Relaxed structures from a DFT study of the reaction O-Sn(NMe2)3* → O-SnH(NMe2)2* + MeN=CH2 (β-hydride elimination; following O-H* + Sn(NMe2)4 → O-Sn(NMe2)3* + HNMe2; the grafted Sn is bonded to one O and one OH of the surface) on hydroxylated rutile SnO2(110), with 4.7 terminal OH and 4.7 bridging OH per nm²

They can include metastable forms and reference structures, such as a clean host or a free molecule. Learned potentials proposed many of the starting structures, and made any amorphous part.

A slab (C4H36N2O108Sn49), relaxed in r2SCAN+rVV10 with the first 90 atoms held:
199
Lattice="11.7086 0 0 4.0184 10.9974 0 0 0 32.5" pbc="T T F"
H 0.828 0.143 6.003
H 3.453 1.976 6.006
H 6.062 3.806 6
H 8.692 5.643 6.003
H 11.317 7.475 6.007
H 13.927 9.304 6.001
O 2.922 1.295 6.444
O 5.537 3.125 6.444
O 8.164 4.962 6.444
O 10.786 6.794 6.445
O 13.402 8.622 6.445
O 4.319 10.459 6.444
H 6.565 1.755 6.693
H 9.187 3.588 6.692
H 11.807 5.422 6.694
H 2.718 7.256 6.695
H 5.341 9.089 6.694
H 7.963 10.921 6.693
O 7.095 1.01 7.107
O 9.716 2.843 7.107
O 12.337 4.676 7.109
O 3.249 6.51 7.108
O 5.871 8.343 7.108
O 8.492 10.176 7.108
O 9.669 0.12 8.24
O 12.29 1.953 8.241
O 3.202 3.786 8.242
O 5.824 5.618 8.24
O 8.445 7.452 8.241
O 11.066 9.284 8.242
Sn 2.659 1.777 8.392
Sn 5.279 3.61 8.392
Sn 7.901 5.443 8.391
Sn 10.522 7.275 8.392
Sn 13.143 9.109 8.392
Sn 4.056 10.942 8.392
Sn 8.5 1.793 8.464
Sn 11.122 3.626 8.466
Sn 2.034 5.459 8.466
Sn 4.655 7.292 8.465
Sn 7.277 9.125 8.466
Sn 9.898 10.958 8.466
O 4.719 1.633 8.638
O 7.339 3.466 8.635
O 9.961 5.299 8.638
O 12.582 7.132 8.638
O 3.494 8.965 8.635
O 6.116 10.798 8.637
O 7.262 0.776 9.745
O 9.883 2.609 9.745
O 12.504 4.442 9.746
O 3.417 6.274 9.746
O 6.038 8.107 9.745
O 8.659 9.94 9.746
O 11.658 0.071 10.449
O 5.192 3.738 10.449
O 7.813 5.57 10.449
O 2.571 1.904 10.45
O 10.434 7.403 10.45
O 13.056 9.236 10.45
Sn 1.314 0.911 11.747
O 5.114 1.058 11.712
Sn 3.936 2.744 11.747
O 7.735 2.891 11.712
Sn 6.556 4.577 11.747
O 10.356 4.724 11.713
Sn 9.178 6.41 11.747
O 12.977 6.557 11.713
Sn 11.799 8.243 11.747
O 3.89 8.39 11.713
Sn 14.42 10.076 11.748
O 6.511 10.223 11.714
Sn 7.173 0.904 11.802
Sn 9.794 2.737 11.802
Sn 12.415 4.57 11.802
Sn 3.328 6.403 11.802
Sn 5.949 8.236 11.802
Sn 8.57 10.069 11.802
O 9.226 0.759 11.857
O 11.847 2.592 11.857
O 2.76 4.425 11.858
O 5.381 6.258 11.858
O 8.002 8.091 11.858
O 10.623 9.924 11.857
O 2.657 1.782 13.054
O 5.278 3.615 13.054
O 7.899 5.448 13.054
O 10.52 7.28 13.054
O 13.141 9.114 13.054
O 4.054 10.947 13.054
O 7.119 0.974 13.848
O 9.743 2.811 13.847
O 12.361 4.642 13.846
O 3.277 6.473 13.843
O 5.902 8.308 13.845
O 8.526 10.141 13.85
O 9.646 0.166 15.045
O 12.261 1.997 15.042
O 3.171 3.827 15.048
O 5.798 5.666 15.041
O 8.42 7.496 15.042
Sn 11.697 0.019 15.106
Sn 2.604 1.848 15.104
Sn 8.466 1.845 15.149
Sn 5.227 3.686 15.095
Sn 7.852 5.518 15.098
Sn 13.704 5.509 15.145
Sn 4.623 7.346 15.144
Sn 10.472 7.351 15.101
Sn 7.247 9.177 15.15
Sn 13.094 9.188 15.107
O 11.04 9.33 15.056
Sn 5.842 0.013 15.167
O 4.664 1.698 15.188
O 7.287 3.532 15.188
Sn 11.087 3.677 15.154
O 9.911 5.364 15.189
O 12.531 7.2 15.194
O 3.444 9.029 15.185
O 6.065 10.859 15.191
O 7.223 0.843 16.447
O 3.362 6.348 16.432
O 5.986 8.192 16.445
O 9.834 2.683 16.451
O 12.448 4.522 16.452
O 8.596 10.012 16.465
O 5.135 3.817 17.143
O 11.624 0.14 17.168
O 2.505 1.952 17.165
O 7.768 5.652 17.152
O 10.383 7.479 17.161
O 13.025 9.318 17.171
O 5.071 1.126 18.202
O 7.682 2.955 18.24
O 10.304 4.792 18.278
O 12.93 6.624 18.272
O 3.836 8.443 18.253
Sn 3.902 2.788 18.415
Sn 6.524 4.625 18.42
Sn 9.141 6.467 18.444
Sn 11.773 8.301 18.432
O 6.458 10.264 18.366
Sn 1.272 0.954 18.481
Sn 7.12 0.981 18.5
Sn 9.738 2.812 18.504
Sn 12.362 4.647 18.509
Sn 3.278 6.462 18.474
Sn 5.891 8.3 18.494
Sn 8.528 10.144 18.534
Sn 14.413 10.135 18.468
O 2.729 4.461 18.644
O 5.351 6.29 18.613
O 9.196 0.806 18.676
O 11.815 2.645 18.679
O 7.967 8.136 18.69
O 10.606 9.967 18.657
O 2.721 1.738 19.803
O 5.306 3.577 19.777
O 7.914 5.417 19.788
O 10.556 7.253 19.796
O 13.182 9.073 19.815
O 4.103 10.899 19.815
H 3.334 0.995 20.152
H 5.84 2.826 20.184
H 8.445 4.659 20.191
H 11.089 6.51 20.209
H 13.702 8.324 20.219
O 6.827 1.456 20.447
O 9.407 3.318 20.442
O 3.076 6.911 20.444
O 8.372 10.771 20.436
O 12.131 5.145 20.462
O 5.501 8.435 20.503
H 4.847 7.73 20.685
H 6.206 0.807 20.817
H 8.855 2.646 20.869
H 11.618 4.467 20.924
H 2.566 6.222 20.892
H 7.731 10.323 21.077
H 11.445 2.443 21.362
Sn 4.667 10.151 21.727
H 9.571 0.911 21.932
H 1.318 2.22 22.118
C 11.954 2.136 22.284
H 3.614 8.935 22.324
N 6.648 10.185 22.366
H 6.731 8.079 22.477
H 2.972 1.258 22.572
N 11.578 0.794 22.697
C 10.134 0.705 22.858
H 11.675 2.854 23.068
C 7.02 8.947 23.064
C 3.041 0.345 23.163
H 8.109 8.923 23.188
H 13.861 10.709 23.207
H 4.091 0.219 23.446
H 9.804 1.431 23.612
H 2.448 0.476 24.076
H 6.571 8.874 24.065

A slab (C4H36N2O108Sn49), relaxed in r2SCAN+rVV10 with the first 90 atoms held:
199
Lattice="11.7086 0 0 4.0184 10.9974 0 0 0 32.5" pbc="T T F"
H 0.828 0.143 6.003
H 3.453 1.976 6.006
H 6.062 3.806 6
H 8.692 5.643 6.003
H 11.317 7.475 6.007
H 13.927 9.304 6.001
O 2.922 1.295 6.444
O 5.537 3.125 6.444
O 8.164 4.962 6.444
O 10.786 6.794 6.445
O 13.402 8.622 6.445
O 4.319 10.459 6.444
H 6.565 1.755 6.693
H 9.187 3.588 6.692
H 11.807 5.422 6.694
H 2.718 7.256 6.695
H 5.341 9.089 6.694
H 7.963 10.921 6.693
O 7.095 1.01 7.107
O 9.716 2.843 7.107
O 12.337 4.676 7.109
O 3.249 6.51 7.108
O 5.871 8.343 7.108
O 8.492 10.176 7.108
O 9.669 0.12 8.24
O 12.29 1.953 8.241
O 3.202 3.786 8.242
O 5.824 5.618 8.24
O 8.445 7.452 8.241
O 11.066 9.284 8.242
Sn 2.659 1.777 8.392
Sn 5.279 3.61 8.392
Sn 7.901 5.443 8.391
Sn 10.522 7.275 8.392
Sn 13.143 9.109 8.392
Sn 4.056 10.942 8.392
Sn 8.5 1.793 8.464
Sn 11.122 3.626 8.466
Sn 2.034 5.459 8.466
Sn 4.655 7.292 8.465
Sn 7.277 9.125 8.466
Sn 9.898 10.958 8.466
O 4.719 1.633 8.638
O 7.339 3.466 8.635
O 9.961 5.299 8.638
O 12.582 7.132 8.638
O 3.494 8.965 8.635
O 6.116 10.798 8.637
O 7.262 0.776 9.745
O 9.883 2.609 9.745
O 12.504 4.442 9.746
O 3.417 6.274 9.746
O 6.038 8.107 9.745
O 8.659 9.94 9.746
O 11.658 0.071 10.449
O 5.192 3.738 10.449
O 7.813 5.57 10.449
O 2.571 1.904 10.45
O 10.434 7.403 10.45
O 13.056 9.236 10.45
Sn 1.314 0.911 11.747
O 5.114 1.058 11.712
Sn 3.936 2.744 11.747
O 7.735 2.891 11.712
Sn 6.556 4.577 11.747
O 10.356 4.724 11.713
Sn 9.178 6.41 11.747
O 12.977 6.557 11.713
Sn 11.799 8.243 11.747
O 3.89 8.39 11.713
Sn 14.42 10.076 11.748
O 6.511 10.223 11.714
Sn 7.173 0.904 11.802
Sn 9.794 2.737 11.802
Sn 12.415 4.57 11.802
Sn 3.328 6.403 11.802
Sn 5.949 8.236 11.802
Sn 8.57 10.069 11.802
O 9.226 0.759 11.857
O 11.847 2.592 11.857
O 2.76 4.425 11.858
O 5.381 6.258 11.858
O 8.002 8.091 11.858
O 10.623 9.924 11.857
O 2.657 1.782 13.054
O 5.278 3.615 13.054
O 7.899 5.448 13.054
O 10.52 7.28 13.054
O 13.141 9.114 13.054
O 4.054 10.947 13.054
O 7.121 0.972 13.85
O 9.744 2.809 13.848
O 12.362 4.64 13.847
O 3.278 6.474 13.845
O 5.902 8.309 13.847
O 8.524 10.14 13.852
O 9.647 0.165 15.049
O 12.262 1.996 15.047
O 3.172 3.828 15.049
O 5.798 5.666 15.045
O 8.419 7.495 15.045
Sn 11.697 0.018 15.103
Sn 2.606 1.849 15.1
Sn 5.228 3.686 15.095
Sn 7.852 5.517 15.099
Sn 13.705 5.51 15.144
Sn 4.623 7.346 15.147
Sn 10.471 7.351 15.101
Sn 13.093 9.187 15.105
O 11.039 9.329 15.058
Sn 5.842 0.013 15.167
O 4.665 1.699 15.188
Sn 8.466 1.845 15.151
O 7.288 3.532 15.192
Sn 11.086 3.677 15.155
O 9.91 5.364 15.192
O 12.53 7.199 15.196
O 3.444 9.029 15.189
Sn 7.246 9.176 15.152
O 6.064 10.86 15.196
O 7.221 0.845 16.449
O 3.362 6.349 16.437
O 9.835 2.68 16.453
O 12.45 4.523 16.452
O 5.984 8.193 16.453
O 8.595 10.011 16.467
O 5.138 3.819 17.146
O 11.623 0.137 17.169
O 2.513 1.957 17.16
O 7.766 5.652 17.156
O 10.381 7.478 17.162
O 13.021 9.315 17.169
O 5.067 1.125 18.205
O 7.687 2.955 18.253
O 10.302 4.788 18.275
O 12.93 6.625 18.279
O 3.833 8.447 18.261
Sn 3.905 2.791 18.417
Sn 6.525 4.623 18.425
Sn 9.141 6.464 18.445
Sn 11.77 8.3 18.432
O 6.456 10.264 18.369
Sn 1.28 0.956 18.459
Sn 7.119 0.982 18.503
Sn 9.745 2.806 18.507
Sn 12.361 4.647 18.507
Sn 3.277 6.463 18.478
Sn 5.889 8.3 18.505
Sn 8.528 10.142 18.533
Sn 14.405 10.135 18.461
O 2.728 4.462 18.649
O 5.351 6.29 18.623
O 9.195 0.802 18.67
O 11.825 2.642 18.671
O 7.964 8.134 18.697
O 10.605 9.966 18.657
O 2.713 1.742 19.8
O 5.307 3.573 19.782
O 7.919 5.409 19.796
O 10.556 7.249 19.798
O 13.181 9.075 19.813
O 4.104 10.919 19.808
H 3.322 1.005 20.153
H 5.842 2.819 20.186
H 8.445 4.655 20.204
H 11.089 6.503 20.206
H 13.697 8.327 20.221
O 6.815 1.451 20.448
O 3.074 6.909 20.449
O 8.373 10.76 20.439
O 9.455 3.297 20.452
O 12.106 5.124 20.463
O 5.476 8.453 20.512
H 4.828 7.741 20.691
H 6.193 0.799 20.812
H 8.96 2.595 20.898
H 11.546 4.457 20.886
H 2.574 6.214 20.901
H 7.702 10.33 21.053
H 12.215 2.337 21.302
Sn 4.59 10.203 21.684
C 11.871 2.229 22.332
H 3.508 9.016 22.276
N 6.572 10.258 22.339
H 2.724 1.357 22.477
H 11.017 2.907 22.472
H 6.711 8.164 22.528
N 11.474 0.87 22.601
H 0.967 2.584 22.998
C 2.932 0.468 23.071
C 6.987 9.062 23.078
H 8.078 9.068 23.19
H 4.01 0.441 23.265
H 2.419 0.567 24.038
C 11.047 0.689 23.968
H 6.552 9.017 24.088
H 10.166 1.313 24.179
H 14.776 10.648 24.155
H 11.819 0.968 24.707

A slab (C4H36N2O108Sn49), relaxed in r2SCAN+rVV10 with the first 90 atoms held:
199
Lattice="11.7086 0 0 4.0184 10.9974 0 0 0 32.5" pbc="T T F"
H 0.828 0.143 6.003
H 3.453 1.976 6.006
H 6.062 3.806 6
H 8.692 5.643 6.003
H 11.317 7.475 6.007
H 13.927 9.304 6.001
O 2.922 1.295 6.444
O 5.537 3.125 6.444
O 8.164 4.962 6.444
O 10.786 6.794 6.445
O 13.402 8.622 6.445
O 4.319 10.459 6.444
H 6.565 1.755 6.693
H 9.187 3.588 6.692
H 11.807 5.422 6.694
H 2.718 7.256 6.695
H 5.341 9.089 6.694
H 7.963 10.921 6.693
O 7.095 1.01 7.107
O 9.716 2.843 7.107
O 12.337 4.676 7.109
O 3.249 6.51 7.108
O 5.871 8.343 7.108
O 8.492 10.176 7.108
O 9.669 0.12 8.24
O 12.29 1.953 8.241
O 3.202 3.786 8.242
O 5.824 5.618 8.24
O 8.445 7.452 8.241
O 11.066 9.284 8.242
Sn 2.659 1.777 8.392
Sn 5.279 3.61 8.392
Sn 7.901 5.443 8.391
Sn 10.522 7.275 8.392
Sn 13.143 9.109 8.392
Sn 4.056 10.942 8.392
Sn 8.5 1.793 8.464
Sn 11.122 3.626 8.466
Sn 2.034 5.459 8.466
Sn 4.655 7.292 8.465
Sn 7.277 9.125 8.466
Sn 9.898 10.958 8.466
O 4.719 1.633 8.638
O 7.339 3.466 8.635
O 9.961 5.299 8.638
O 12.582 7.132 8.638
O 3.494 8.965 8.635
O 6.116 10.798 8.637
O 7.262 0.776 9.745
O 9.883 2.609 9.745
O 12.504 4.442 9.746
O 3.417 6.274 9.746
O 6.038 8.107 9.745
O 8.659 9.94 9.746
O 11.658 0.071 10.449
O 5.192 3.738 10.449
O 7.813 5.57 10.449
O 2.571 1.904 10.45
O 10.434 7.403 10.45
O 13.056 9.236 10.45
Sn 1.314 0.911 11.747
O 5.114 1.058 11.712
Sn 3.936 2.744 11.747
O 7.735 2.891 11.712
Sn 6.556 4.577 11.747
O 10.356 4.724 11.713
Sn 9.178 6.41 11.747
O 12.977 6.557 11.713
Sn 11.799 8.243 11.747
O 3.89 8.39 11.713
Sn 14.42 10.076 11.748
O 6.511 10.223 11.714
Sn 7.173 0.904 11.802
Sn 9.794 2.737 11.802
Sn 12.415 4.57 11.802
Sn 3.328 6.403 11.802
Sn 5.949 8.236 11.802
Sn 8.57 10.069 11.802
O 9.226 0.759 11.857
O 11.847 2.592 11.857
O 2.76 4.425 11.858
O 5.381 6.258 11.858
O 8.002 8.091 11.858
O 10.623 9.924 11.857
O 2.657 1.782 13.054
O 5.278 3.615 13.054
O 7.899 5.448 13.054
O 10.52 7.28 13.054
O 13.141 9.114 13.054
O 4.054 10.947 13.054
O 9.743 2.811 13.847
O 12.361 4.641 13.846
O 3.278 6.471 13.842
O 5.904 8.307 13.845
O 7.118 0.973 13.85
O 8.528 10.141 13.852
O 9.643 0.165 15.042
O 12.262 1.998 15.04
O 3.172 3.826 15.049
O 5.799 5.666 15.045
O 8.42 7.496 15.045
Sn 11.696 0.018 15.1
Sn 2.605 1.848 15.101
Sn 5.228 3.686 15.095
Sn 7.852 5.518 15.1
Sn 13.704 5.508 15.143
Sn 4.622 7.346 15.142
Sn 10.472 7.351 15.102
Sn 7.248 9.179 15.148
Sn 13.094 9.187 15.108
O 11.038 9.329 15.061
Sn 5.841 0.013 15.172
O 4.665 1.699 15.19
Sn 8.466 1.845 15.151
O 7.288 3.533 15.192
Sn 11.086 3.677 15.156
O 9.91 5.365 15.191
O 12.53 7.199 15.196
O 3.444 9.027 15.18
O 6.066 10.859 15.187
O 3.364 6.345 16.431
O 5.986 8.195 16.444
O 7.219 0.849 16.451
O 9.831 2.684 16.453
O 12.447 4.526 16.452
O 8.59 10.013 16.473
O 11.624 0.134 17.15
O 5.142 3.815 17.146
O 2.512 1.947 17.158
O 7.769 5.654 17.158
O 10.38 7.478 17.165
O 13.026 9.313 17.171
O 5.071 1.121 18.221
O 3.834 8.435 18.244
O 7.688 2.956 18.263
O 10.3 4.79 18.279
O 12.934 6.622 18.286
Sn 3.905 2.787 18.413
Sn 6.529 4.622 18.425
Sn 9.143 6.465 18.449
Sn 11.775 8.296 18.433
O 6.457 10.261 18.392
Sn 1.264 0.961 18.462
Sn 7.125 0.976 18.506
Sn 9.746 2.806 18.511
Sn 12.362 4.647 18.511
Sn 3.281 6.456 18.472
Sn 5.884 8.299 18.489
Sn 8.528 10.142 18.545
Sn 14.416 10.134 18.467
O 2.731 4.46 18.64
O 5.363 6.293 18.615
O 9.195 0.804 18.663
O 11.821 2.651 18.66
O 7.955 8.131 18.718
O 10.602 9.961 18.655
O 2.714 1.756 19.789
O 5.308 3.578 19.781
O 7.924 5.407 19.802
O 10.558 7.246 19.802
O 13.156 9.101 19.805
O 4.095 10.912 19.777
H 3.299 1.026 20.179
H 5.841 2.829 20.188
H 8.455 4.659 20.208
H 11.087 6.496 20.209
H 13.681 8.432 20.308
O 3.137 6.896 20.442
O 6.831 1.443 20.455
O 9.473 3.274 20.467
O 12.105 5.114 20.466
O 5.412 8.464 20.509
O 8.373 10.755 20.459
H 4.652 7.847 20.65
H 6.198 0.798 20.816
H 8.91 2.604 20.882
H 11.563 4.431 20.888
H 2.708 6.182 20.931
H 7.85 10.212 21.121
Sn 4.959 10.235 21.637
H 9.839 0.169 21.942
H 1.085 0.934 21.942
H 6.855 7.711 22.176
N 14.959 9.426 22.364
N 6.823 9.791 22.489
H 12.913 9.832 22.593
C 13.877 10.349 22.667
C 7.195 8.443 22.905
H 4.14 7.645 23.039
H 8.287 8.367 22.974
H 2.969 0.785 23.155
H 14.098 7.73 23.247
C 3.317 8.316 23.295
C 7.295 10.777 23.451
H 8.391 10.766 23.494
H 13.949 10.781 23.678
H 6.787 8.183 23.893
H 3.447 8.637 24.341
H 6.922 10.591 24.469

A slab (C4H36N2O108Sn49), relaxed in r2SCAN+rVV10 with the first 90 atoms held:
199
Lattice="11.7086 0 0 4.0184 10.9974 0 0 0 32.5" pbc="T T F"
H 0.828 0.143 6.003
H 3.453 1.976 6.006
H 6.062 3.806 6
H 8.692 5.643 6.003
H 11.317 7.475 6.007
H 13.927 9.304 6.001
O 2.922 1.295 6.444
O 5.537 3.125 6.444
O 8.164 4.962 6.444
O 10.786 6.794 6.445
O 13.402 8.622 6.445
O 4.319 10.459 6.444
H 6.565 1.755 6.693
H 9.187 3.588 6.692
H 11.807 5.422 6.694
H 2.718 7.256 6.695
H 5.341 9.089 6.694
H 7.963 10.921 6.693
O 7.095 1.01 7.107
O 9.716 2.843 7.107
O 12.337 4.676 7.109
O 3.249 6.51 7.108
O 5.871 8.343 7.108
O 8.492 10.176 7.108
O 9.669 0.12 8.24
O 12.29 1.953 8.241
O 3.202 3.786 8.242
O 5.824 5.618 8.24
O 8.445 7.452 8.241
O 11.066 9.284 8.242
Sn 2.659 1.777 8.392
Sn 5.279 3.61 8.392
Sn 7.901 5.443 8.391
Sn 10.522 7.275 8.392
Sn 13.143 9.109 8.392
Sn 4.056 10.942 8.392
Sn 8.5 1.793 8.464
Sn 11.122 3.626 8.466
Sn 2.034 5.459 8.466
Sn 4.655 7.292 8.465
Sn 7.277 9.125 8.466
Sn 9.898 10.958 8.466
O 4.719 1.633 8.638
O 7.339 3.466 8.635
O 9.961 5.299 8.638
O 12.582 7.132 8.638
O 3.494 8.965 8.635
O 6.116 10.798 8.637
O 7.262 0.776 9.745
O 9.883 2.609 9.745
O 12.504 4.442 9.746
O 3.417 6.274 9.746
O 6.038 8.107 9.745
O 8.659 9.94 9.746
O 11.658 0.071 10.449
O 5.192 3.738 10.449
O 7.813 5.57 10.449
O 2.571 1.904 10.45
O 10.434 7.403 10.45
O 13.056 9.236 10.45
Sn 1.314 0.911 11.747
O 5.114 1.058 11.712
Sn 3.936 2.744 11.747
O 7.735 2.891 11.712
Sn 6.556 4.577 11.747
O 10.356 4.724 11.713
Sn 9.178 6.41 11.747
O 12.977 6.557 11.713
Sn 11.799 8.243 11.747
O 3.89 8.39 11.713
Sn 14.42 10.076 11.748
O 6.511 10.223 11.714
Sn 7.173 0.904 11.802
Sn 9.794 2.737 11.802
Sn 12.415 4.57 11.802
Sn 3.328 6.403 11.802
Sn 5.949 8.236 11.802
Sn 8.57 10.069 11.802
O 9.226 0.759 11.857
O 11.847 2.592 11.857
O 2.76 4.425 11.858
O 5.381 6.258 11.858
O 8.002 8.091 11.858
O 10.623 9.924 11.857
O 2.657 1.782 13.054
O 5.278 3.615 13.054
O 7.899 5.448 13.054
O 10.52 7.28 13.054
O 13.141 9.114 13.054
O 4.054 10.947 13.054
O 7.119 0.977 13.847
O 9.744 2.814 13.845
O 12.371 4.628 13.846
O 3.286 6.464 13.846
O 5.907 8.299 13.846
O 8.518 10.145 13.849
O 9.645 0.169 15.032
O 11.029 9.331 15.034
Sn 11.69 0.011 15.106
Sn 2.607 1.845 15.095
Sn 8.468 1.845 15.146
O 12.26 1.991 15.063
Sn 5.23 3.685 15.097
O 3.174 3.825 15.056
Sn 7.857 5.519 15.101
Sn 13.708 5.509 15.15
O 5.803 5.665 15.057
Sn 10.48 7.354 15.116
O 8.425 7.498 15.063
Sn 7.244 9.176 15.146
Sn 13.09 9.182 15.096
Sn 5.842 0.012 15.162
O 4.667 1.698 15.184
O 7.291 3.534 15.194
Sn 11.088 3.678 15.153
O 9.914 5.367 15.195
O 12.532 7.19 15.167
Sn 4.622 7.344 15.152
O 3.447 9.025 15.168
O 6.058 10.858 15.196
O 7.21 0.861 16.449
O 9.828 2.69 16.447
O 3.362 6.35 16.448
O 5.984 8.201 16.449
O 12.445 4.526 16.452
O 8.578 10.032 16.464
O 13.013 9.294 17.114
O 11.601 0.096 17.176
O 2.53 1.932 17.151
O 5.147 3.802 17.151
O 7.787 5.645 17.163
O 10.429 7.485 17.185
O 5.077 1.136 18.254
O 7.697 2.966 18.302
O 10.299 4.783 18.289
O 12.949 6.606 18.317
O 3.857 8.429 18.295
Sn 1.266 0.945 18.418
Sn 3.898 2.784 18.423
Sn 6.531 4.622 18.42
Sn 9.168 6.477 18.435
O 6.449 10.254 18.401
Sn 7.128 0.966 18.503
Sn 9.752 2.805 18.502
Sn 12.367 4.644 18.508
Sn 3.279 6.465 18.502
Sn 5.899 8.287 18.5
Sn 11.821 8.324 18.507
Sn 8.523 10.14 18.525
Sn 14.351 10.091 18.471
O 11.833 2.632 18.634
O 2.729 4.442 18.638
O 5.378 6.288 18.603
O 10.572 9.972 18.642
O 9.194 0.827 18.653
O 7.965 8.13 18.68
O 2.685 1.717 19.789
O 5.297 3.584 19.791
O 7.917 5.434 19.805
O 10.552 7.238 19.822
O 13.16 9.138 19.752
O 4.079 10.942 19.8
H 3.247 0.966 20.172
H 5.808 2.827 20.196
H 11.087 6.492 20.218
H 8.403 4.734 20.29
O 6.735 1.36 20.466
O 9.572 3.192 20.494
O 12.087 5.056 20.476
O 3.287 6.64 20.519
O 8.226 10.639 20.467
O 5.455 8.441 20.554
H 4.882 7.659 20.7
H 11.429 4.423 20.806
H 9.06 10.981 20.824
H 7.546 1.637 20.91
H 2.77 5.912 20.889
H 9.838 2.449 21.05
H 12.086 2.271 21.156
H 14.59 8.277 21.37
Sn 4.664 10.243 21.59
H 13.16 10.145 21.838
C 12.18 2.106 22.228
N 14.78 8.851 22.215
H 6.202 10.219 22.363
H 1.548 2.123 22.474
N 11.506 0.871 22.629
C 13.491 9.466 22.616
H 11.724 2.96 22.747
H 12.749 8.672 22.724
H 4.478 7.435 22.922
C 3.554 7.907 23.25
H 2.803 7.134 23.418
H 13.61 9.993 23.558
C 11.727 0.693 24.057
H 3.73 8.445 24.181
H 1.089 0.645 24.335
H 15.268 10.781 24.43
H 11.296 1.536 24.612
